Relaxed structures from a DFT study of SiMe3(NHSiMe3) adsorbed on amorphous Al2O3 with 7.2 OH per nm²

They can include metastable forms and reference structures, such as a clean host or a free molecule. Learned potentials proposed many of the starting structures, and made any amorphous part.

The free adsorbate (C6H19NSi2), relaxed in r2SCAN+rVV10:
28
C6H19NSi2
Si 0.353 -1.535 0.177
C 0.672 -2.987 -0.955
H 1.624 -2.878 -1.481
H 0.719 -3.922 -0.391
H -0.116 -3.09 -1.704
C 1.704 -1.451 1.469
H 1.553 -0.611 2.15
H 2.684 -1.325 1.002
H 1.733 -2.363 2.071
C -1.287 -1.75 1.053
H -2.106 -1.856 0.337
H -1.519 -0.897 1.696
H -1.277 -2.639 1.687
C -2.087 1.654 -0.689
Si -0.234 1.497 -0.475
C 0.198 1.95 1.287
C 0.616 2.655 -1.671
N 0.323 -0.109 -0.806
H -2.389 1.398 -1.707
H -2.428 2.673 -0.487
H -2.622 0.986 -0.01
H -0.266 1.273 2.009
H 1.277 1.924 1.452
H -0.154 2.958 1.52
H 0.283 3.685 -1.529
H 0.398 2.383 -2.707
H 1.701 2.632 -1.542
H 0.646 -0.253 -1.753
